Relaxed structures from a DFT study of BH3 adsorbed on W(110)

They can include metastable forms and reference structures, such as a clean host or a free molecule. Learned potentials proposed many of the starting structures, and made any amorphous part.

A slab (BH3W64), relaxed in rev-vdW-DF2 with the first 32 atoms held:
68
Lattice="10.9878 0 0 -3.6626 10.3594 0 0 0 22.5" pbc="T T F"
W 0 0 6
W 2.747 0 6
W 5.494 0 6
W 8.241 0 6
W -0.916 2.59 6
W 1.831 2.59 6
W 4.578 2.59 6
W 7.325 2.59 6
W -1.831 5.18 6
W 0.916 5.18 6
W 3.663 5.18 6
W 6.41 5.18 6
W -2.747 7.769 6
W 0 7.769 6
W 2.747 7.769 6
W 5.494 7.769 6
W 0.916 1.295 8.243
W 3.663 1.295 8.243
W 6.41 1.295 8.243
W 9.156 1.295 8.243
W 0 3.885 8.243
W 2.747 3.885 8.243
W 5.494 3.885 8.243
W 8.241 3.885 8.243
W -0.916 6.475 8.243
W 1.831 6.475 8.243
W 4.578 6.475 8.243
W 7.325 6.475 8.243
W -1.831 9.064 8.243
W 0.916 9.064 8.243
W 3.663 9.064 8.243
W 6.41 9.064 8.243
W 2.745 0 10.494
W 5.495 0 10.496
W 10.986 -0.001 10.485
W 1.831 2.59 10.487
W 4.578 2.591 10.494
W 7.325 2.576 10.475
W 10.066 2.591 10.495
W 0.913 5.186 10.495
W 3.663 5.182 10.485
W 6.415 5.168 10.493
W 9.152 5.183 10.492
W -2.734 7.768 10.493
W 0.013 7.775 10.475
W 2.751 7.768 10.489
W 5.497 7.767 10.488
W 4.581 10.356 10.489
W 0.044 3.853 12.647
W 5.483 3.883 12.643
W -1.833 9.075 12.643
W 0.918 1.293 12.659
W 3.669 1.29 12.662
W 6.416 1.297 12.653
W 9.163 1.29 12.658
W 2.749 3.883 12.659
W 8.26 3.872 12.699
W -0.897 6.462 12.699
W 1.838 6.47 12.658
W 4.565 6.475 12.66
W 7.268 6.515 12.694
W 0.916 9.058 12.653
W 3.665 9.063 12.655
W 6.405 9.077 12.66
B 8.628 5.553 14.247
H 7.615 6.269 14.616
H 8.481 4.361 14.669
H -1.284 6.09 14.669

A slab (BH3W64), relaxed in rev-vdW-DF2 with the first 32 atoms held:
68
Lattice="10.9878 0 0 -3.6626 10.3594 0 0 0 22.5" pbc="T T F"
W 0 0 6
W 2.747 0 6
W 5.494 0 6
W 8.241 0 6
W -0.916 2.59 6
W 1.831 2.59 6
W 4.578 2.59 6
W 7.325 2.59 6
W -1.831 5.18 6
W 0.916 5.18 6
W 3.663 5.18 6
W 6.41 5.18 6
W -2.747 7.769 6
W 0 7.769 6
W 2.747 7.769 6
W 5.494 7.769 6
W 0.916 1.295 8.243
W 3.663 1.295 8.243
W 6.41 1.295 8.243
W 9.156 1.295 8.243
W 0 3.885 8.243
W 2.747 3.885 8.243
W 5.494 3.885 8.243
W 8.241 3.885 8.243
W -0.916 6.475 8.243
W 1.831 6.475 8.243
W 4.578 6.475 8.243
W 7.325 6.475 8.243
W -1.831 9.064 8.243
W 0.916 9.064 8.243
W 3.663 9.064 8.243
W 6.41 9.064 8.243
W -0.001 0.001 10.486
W 5.494 0 10.488
W 8.237 0.008 10.499
W -0.908 2.591 10.492
W 1.846 2.582 10.495
W 4.587 2.589 10.499
W 7.337 2.607 10.464
W -1.83 5.182 10.491
W 0.921 5.173 10.489
W 3.664 5.179 10.486
W 6.408 5.188 10.492
W -0.012 7.753 10.462
W 2.739 7.774 10.498
W 5.481 7.78 10.495
W 8.233 7.772 10.489
W -0.908 10.353 10.498
W -0.922 6.465 12.642
W 1.829 6.459 12.642
W -1.845 9.057 12.642
W 0.93 1.282 12.656
W 3.681 1.306 12.711
W 9.176 1.3 12.66
W 6.455 1.36 12.655
W 0.005 3.882 12.657
W 2.764 3.864 12.657
W 5.492 3.905 12.66
W 8.238 3.881 12.651
W 4.562 6.484 12.656
W 7.321 6.479 12.657
W 0.89 9.028 12.684
W 3.667 9.085 12.711
W 6.384 9.074 12.657
B 5.51 0.024 14.244
H 2.117 9.006 14.208
H 0.461 10.18 14.207
H 5.742 0.351 15.377
